Relaxed point defects in BeZnSn2As4 (I-4)

Each is one defect in a periodic cell, named by the atoms that it adds and removes. Nearby atoms may have rearranged, and its site needn't be the most stable one. Unless it was free, the lattice is the bulk crystal's, which may come from another functional.

N in place of one As atom (As23Be6NSn12Zn6, charge +2), loosely relaxed in r2SCAN:
48
Lattice="2.8652 -8.5957 -5.777 2.8652 8.5957 -5.777 8.5957 -2.8652 5.777" pbc="T T T"
Zn 5.655 -2.941 -8.602
Sn 8.436 0.113 -8.462
Zn 5.416 3.166 -8.398
As 4.2 -4.234 -7.064
As 7.134 -1.666 -7.106
As 4.163 1.6 -7.113
Sn 5.588 5.73 -5.877
Sn 5.733 -6.005 -5.767
Be 8.565 -2.878 -5.765
Sn 11.414 -0.07 -5.741
Sn 5.688 0.009 -5.699
Be 8.558 2.864 -5.75
Be 3.522 -8.546 -5.541
N 5.017 -7.976 -4.816
As 7.3 -4.303 -4.416
As 4.037 -1.56 -4.42
As 7.389 1.512 -4.379
As 4.042 4.242 -4.395
As 13.238 -4.158 -4.331
As 9.75 -1.55 -4.337
Zn 2.856 -0.011 -2.987
Sn 5.789 2.979 -2.959
Zn 8.611 -5.718 -2.918
Sn 5.702 -2.876 -2.928
Sn 11.462 -2.9 -2.895
Sn 11.334 2.875 -2.928
Zn 8.55 -0.004 -2.837
Zn 9.009 5.503 -2.445
As 4.426 1.265 -1.589
As 1.324 -1.23 -1.53
As 4.376 -4.495 -1.362
As 10.101 -4.544 -1.384
As 7.029 -1.251 -1.371
As 10.065 1.231 -1.361
As 7.111 -6.88 -1.345
As 7.1 4.551 -1.332
As 10.371 -10.227 -1.1
Be 5.719 0.148 -0.157
Be 11.451 -5.782 -0.026
Sn 8.61 -2.851 -0.014
Be 11.434 0.019 -0.006
Sn 8.657 2.912 0.073
As 3.791 -0.663 0.943
As 10.153 -7.054 1.36
As 6.876 -4.288 1.359
As 10.221 -1.324 1.369
As 6.932 1.36 1.369
Sn 8.553 -0.021 2.884

N in place of one As atom (As23Be6NSn12Zn6, charge -2), loosely relaxed in r2SCAN:
48
Lattice="2.8652 -8.5957 -5.777 2.8652 8.5957 -5.777 8.5957 -2.8652 5.777" pbc="T T T"
Be 5.908 0.18 -11.119
Sn 8.292 0.077 -8.88
Zn 5.684 -2.877 -8.665
As 7.226 -1.621 -7.194
As 4.249 1.653 -7.208
As 4.258 -4.089 -7.126
Be 2.898 -2.861 -5.806
Be 8.656 -2.78 -5.835
Sn 5.723 0.001 -5.775
Sn 5.554 -5.839 -5.424
As 7.496 -4.096 -4.462
As 13.074 -4.206 -4.377
As 4.085 -1.515 -4.378
As 9.833 -1.448 -4.427
As 7.385 1.551 -4.425
As 4.082 4.225 -4.415
N 3.9 -7.611 -4.21
Zn 3.005 -6.137 -3.176
Zn 8.576 -5.661 -2.942
Sn 5.812 -2.869 -2.937
Sn 11.428 -2.862 -2.891
Zn 8.591 0.031 -2.908
Sn 5.69 2.851 -2.876
Zn 2.908 0.009 -2.837
As 7.001 -6.959 -1.54
As 4.374 -4.599 -1.54
As 10.085 -4.513 -1.358
As 7.075 -1.186 -1.373
As 10.103 1.241 -1.384
As 7.095 4.523 -1.413
As 10.204 -10.243 -1.283
As 1.372 -1.181 -1.299
As 4.333 1.288 -1.312
Sn 8.589 -8.536 -0.074
Be 5.735 -5.729 -0.092
Sn 2.905 -2.927 -0.074
Sn 8.606 -2.826 0.014
Be 5.688 0.01 -0.037
Be 11.476 0.004 -0.032
Sn 8.564 2.872 0.017
As 10.318 -7.131 1.366
As 6.963 -4.383 1.37
As 4.441 -1.326 1.373
As 10.269 -1.329 1.408
As 6.91 1.335 1.382
Sn 8.662 -5.717 2.906
Zn 5.782 -2.822 2.924
Sn 8.606 0.046 2.923

N in place of one As atom (As23Be6NSn12Zn6, charge -4), loosely relaxed in r2SCAN:
48
Lattice="2.8652 -8.5957 -5.777 2.8652 8.5957 -5.777 8.5957 -2.8652 5.777" pbc="T T T"
Be 5.886 0.168 -11.071
Sn 8.281 0.108 -8.867
Zn 5.702 -2.897 -8.645
As 7.229 -1.611 -7.167
As 4.245 1.669 -7.189
As 4.236 -4.08 -7.105
Be 2.878 -2.865 -5.751
Be 8.687 -2.73 -5.802
Be 2.889 2.91 -5.797
Sn 5.712 0.009 -5.745
Sn 5.544 -5.836 -5.414
As 7.501 -4.072 -4.494
As 9.903 -1.379 -4.449
As 7.369 1.559 -4.382
As 4.106 4.265 -4.424
As 13.052 -4.21 -4.335
As 4.064 -1.509 -4.327
N 3.853 -7.628 -4.166
Zn 3.024 -6.116 -3.161
Zn 8.521 -5.648 -2.935
Sn 5.81 -2.918 -2.919
Sn 11.396 -2.832 -2.877
Zn 8.605 0.013 -2.905
Sn 5.663 2.887 -2.859
Zn 2.838 0.044 -2.817
As 6.853 -6.831 -1.574
As 4.488 -4.731 -1.561
As 7.059 -1.189 -1.364
As 10.101 1.26 -1.373
As 7.102 4.54 -1.389
As 10.074 -4.525 -1.344
As 1.191 -0.988 -1.293
As 4.33 1.277 -1.296
Sn 8.661 -8.508 -0.281
Sn 2.875 -2.879 -0.282
Be 5.724 -5.726 -0.031
Sn 8.589 -2.835 0.025
Be 5.667 -0.007 0.011
Sn 8.548 2.866 0.053
As 10.33 -7.112 1.431
As 6.937 -4.381 1.382
As 4.409 -1.328 1.401
As 10.271 -1.298 1.37
As 6.899 1.315 1.431
Sn 8.67 -5.679 2.924
Zn 5.782 -2.807 2.925
Sn 8.612 -0.004 2.962
As 7.497 -1.82 4.483

N in place of one As atom (As23Be6NSn12Zn6, charge -3, atomic moments summing to 0.5 μB), loosely relaxed in r2SCAN:
48
Lattice="2.8652 -8.5957 -5.777 2.8652 8.5957 -5.777 8.5957 -2.8652 5.777" pbc="T T T"
Be 5.902 0.174 -11.124
Zn 5.691 -2.887 -8.656
As 7.233 -1.618 -7.19
As 4.248 1.655 -7.204
As 4.249 -4.091 -7.119
Be 2.892 -2.875 -5.783
Be 8.675 -2.758 -5.828
Sn 5.725 0.003 -5.769
Be 2.886 2.882 -5.809
Sn 5.556 -5.85 -5.425
As 7.503 -4.09 -4.486
As 13.072 -4.208 -4.366
As 4.082 -1.519 -4.365
As 9.869 -1.432 -4.428
As 7.389 1.553 -4.417
As 4.088 4.232 -4.413
N 3.876 -7.618 -4.205
Zn 3.01 -6.135 -3.176
Sn 5.42 -8.5 -3.107
Zn 8.552 -5.662 -2.945
Sn 5.813 -2.9 -2.939
Sn 11.418 -2.863 -2.882
Zn 8.6 0.019 -2.91
Sn 5.686 2.859 -2.875
Zn 2.88 0.018 -2.841
As 6.934 -6.907 -1.566
As 4.422 -4.652 -1.554
As 10.089 -4.538 -1.355
As 7.067 -1.192 -1.379
As 10.106 1.243 -1.382
As 7.099 4.527 -1.406
As 10.267 -10.309 -1.284
As 1.309 -1.098 -1.29
As 4.341 1.272 -1.315
Sn 8.622 -8.521 -0.144
Be 5.735 -5.724 -0.081
Sn 2.895 -2.908 -0.146
Sn 8.6 -2.842 0.006
Be 5.683 -0.007 -0.024
Sn 8.562 2.865 0.031
As 10.343 -7.122 1.409
As 6.949 -4.379 1.375
As 4.437 -1.318 1.389
As 10.268 -1.321 1.384
As 6.905 1.321 1.397
Sn 8.668 -5.7 2.914
Zn 5.783 -2.815 2.924
Sn 8.61 0.021 2.935

N in place of one As atom (As23Be6NSn12Zn6, charge -1, atomic moments summing to 0.6 μB), loosely relaxed in r2SCAN:
48
Lattice="2.8652 -8.5957 -5.777 2.8652 8.5957 -5.777 8.5957 -2.8652 5.777" pbc="T T T"
Zn 5.707 -2.882 -8.663
As 7.213 -1.616 -7.197
As 4.278 1.649 -7.237
As 4.211 -4.102 -7.149
Be 8.572 -2.873 -5.821
Sn 5.709 -0.006 -5.775
Be 2.901 2.87 -5.83
Sn 5.473 -5.927 -5.601
Be 3.141 -8.297 -5.401
As 7.307 -4.243 -4.455
N 4.135 -7.343 -4.375
As 13.155 -4.135 -4.354
As 4.053 -1.536 -4.407
As 9.786 -1.52 -4.403
As 7.367 1.53 -4.407
As 4.085 4.215 -4.403
Zn 3.022 -6.052 -3.186
Sn 5.491 -8.487 -3.077
Zn 8.556 -5.715 -2.94
Sn 5.734 -2.877 -2.912
Sn 11.43 -2.873 -2.877
Zn 2.869 -0.018 -2.887
Zn 8.586 0.014 -2.903
Sn 5.698 2.851 -2.865
As 7.015 -6.964 -1.478
As 4.353 -4.591 -1.487
As 10.061 -4.53 -1.385
As 7.069 -1.207 -1.388
As 10.105 1.238 -1.384
As 7.091 4.515 -1.384
As 10.205 -10.24 -1.277
As 1.383 -1.17 -1.289
As 4.32 1.228 -1.344
Be 5.727 -5.728 -0.054
Sn 8.547 -8.591 -0.048
Be 11.436 -5.758 -0.038
Sn 2.903 -2.91 -0.032
Sn 8.593 -2.847 -0.001
Be 5.701 0.002 -0.032
Sn 8.636 2.915 0.025
As 10.262 -7.145 1.368
As 6.952 -4.372 1.391
As 4.472 -1.315 1.401
As 10.257 -1.336 1.375
As 6.94 1.366 1.353
Sn 8.645 -5.707 2.92
Zn 5.771 -2.832 2.944
Sn 8.581 0.024 2.88

N in place of one As atom (As23Be6NSn12Zn6, charge +1, atomic moments summing to 0.6 μB), loosely relaxed in r2SCAN:
48
Lattice="2.8652 -8.5957 -5.777 2.8652 8.5957 -5.777 8.5957 -2.8652 5.777" pbc="T T T"
Zn 5.711 -2.872 -8.585
Sn 7.832 0.726 -8.466
Zn 5.67 2.907 -8.383
As 7.226 -1.563 -7.175
As 4.206 -4.197 -7.122
As 4.172 1.567 -7.062
Sn 5.732 -5.97 -5.868
Be 8.566 -2.849 -5.794
Sn 11.397 -0.075 -5.76
Sn 5.68 -0.083 -5.682
Be 8.624 2.851 -5.729
N 4.97 -7.903 -5.008
As 7.3 -4.308 -4.45
As 13.242 -4.138 -4.355
As 4.026 -1.624 -4.393
As 7.389 1.48 -4.391
As 4.06 4.273 -4.393
As 9.755 -1.566 -4.323
Zn 2.855 -0.037 -2.988
Sn 5.801 2.962 -2.985
Zn 8.588 -5.737 -2.923
Sn 5.707 -2.919 -2.901
Sn 11.471 -2.912 -2.873
Sn 11.456 2.757 -2.92
Zn 8.536 -0.022 -2.818
Zn 9.045 5.439 -2.451
As 4.442 1.247 -1.617
As 1.343 -1.271 -1.539
As 7.103 -6.901 -1.363
As 10.094 -4.576 -1.376
As 10.075 1.207 -1.354
As 4.394 -4.453 -1.25
As 6.997 -1.262 -1.334
As 7.101 4.544 -1.35
As 10.355 -10.223 -1.141
Be 5.636 0.133 -0.107
Be 11.433 -5.844 -0.004
Sn 8.608 -2.876 -0.008
Sn 2.783 -2.765 0.001
Be 11.446 0.026 0.013
Be 0.609 0.101 0.111
Sn 8.666 2.914 0.059
As 3.655 -0.493 1.127
As 10.274 -7.231 1.406
As 6.976 -4.385 1.408
As 10.231 -1.342 1.364
As 6.933 1.362 1.353
Sn 8.555 -0.021 2.858

N in place of one As atom (As47Be12NSn24Zn12), relaxed in r2SCAN:
96
Lattice="-8.5957 -8.5957 -5.777 8.5957 -8.5957 -5.777 5.7305 -5.7305 11.554" pbc="T T T"
Be 0.362 -16.843 -11.197
N 1.386 -15.865 -10.201
Zn 0.22 -14.598 -8.96
As -1.412 -15.526 -7.26
As 1.505 -13.186 -7.248
Sn -0.004 -17.18 -5.785
Be -2.806 -14.344 -5.828
Be 2.871 -14.3 -5.799
Sn 0.009 -11.513 -5.826
Sn 5.802 -11.396 -5.761
Be -2.875 -8.613 -5.771
Be 2.872 -8.597 -5.773
As 4.064 -18.696 -4.407
As 1.651 -15.659 -4.401
As -1.665 -12.966 -4.406
As 4.124 -12.948 -4.412
As 1.65 -9.984 -4.424
As -4.156 -9.901 -4.393
As 7.467 -9.854 -4.372
As -1.658 -7.246 -4.385
As 4.091 -7.249 -4.386
Sn -5.913 -8.448 -3.068
Zn 2.856 -17.177 -2.886
Sn -0.013 -14.322 -2.886
Sn 5.737 -14.333 -2.886
Zn 2.869 -11.477 -2.9
Zn 8.575 -11.462 -2.882
Zn -2.9 -11.436 -2.904
Sn 0 -8.625 -2.907
Sn 5.742 -8.607 -2.869
Zn -2.874 -5.715 -2.884
Zn 2.859 -5.745 -2.885
As 10.096 -10.178 -1.451
As -4.444 -6.934 -1.453
As 1.354 -18.407 -1.381
As 4.383 -15.985 -1.38
As -4.382 -12.687 -1.399
As 1.353 -12.681 -1.383
As 7.088 -12.689 -1.364
As -1.368 -10.26 -1.395
As 4.368 -10.264 -1.38
As 1.35 -6.976 -1.389
As -1.351 -4.512 -1.368
As 4.39 -4.546 -1.389
Sn -2.91 -8.597 -0.054
Be 5.735 -17.21 0.009
Sn 2.871 -14.333 0.001
Sn 8.62 -14.328 0.021
Be -0.018 -11.483 0.002
Be 5.721 -11.469 0.016
Be -5.729 -11.427 -0.047
Sn 2.862 -8.616 0.009
Be -0.003 -5.762 0.008
Sn 2.87 -2.886 -0.016
As 4.57 -18.621 1.37
As 1.256 -15.879 1.388
As 6.957 -15.841 1.396
As -1.224 -12.846 1.395
As 4.493 -12.815 1.415
As 10.286 -12.794 1.387
As 1.196 -10.128 1.393
As 6.949 -10.109 1.387
As -1.241 -7.129 1.379
As 4.544 -7.098 1.355
As 1.208 -4.39 1.385
Sn 2.917 -17.25 2.891
Sn 8.614 -17.198 2.903
Zn 0.008 -14.382 2.89
Zn 5.73 -14.328 2.904
Zn 11.538 -14.301 2.947
Sn -2.888 -11.472 2.886
Sn 2.823 -11.476 2.935
Sn 8.605 -11.465 2.89
Zn -0.018 -8.646 2.92
Zn 5.725 -8.604 2.899
Sn 2.876 -5.751 2.867
As 4.22 -15.559 4.397
As 9.972 -15.523 4.398
As 1.456 -13.147 4.441
As 7.243 -13.105 4.405
As 4.21 -9.817 4.406
As 1.503 -7.392 4.386
As 7.238 -7.39 4.401
As -1.499 -15.481 4.485
As 13.098 -13.125 4.511
As -1.52 -9.889 4.45
Sn 5.731 -11.455 5.799
Sn 11.47 -11.475 5.759
Be 2.822 -8.64 5.781
Be 8.598 -8.604 5.787
Sn 5.71 -5.75 5.78
Sn -0.184 -11.655 5.914
As 1.564 -10.034 7.142
As 7.373 -9.925 7.194
As 4.055 -7.265 7.181
Sn 5.736 -8.55 8.725
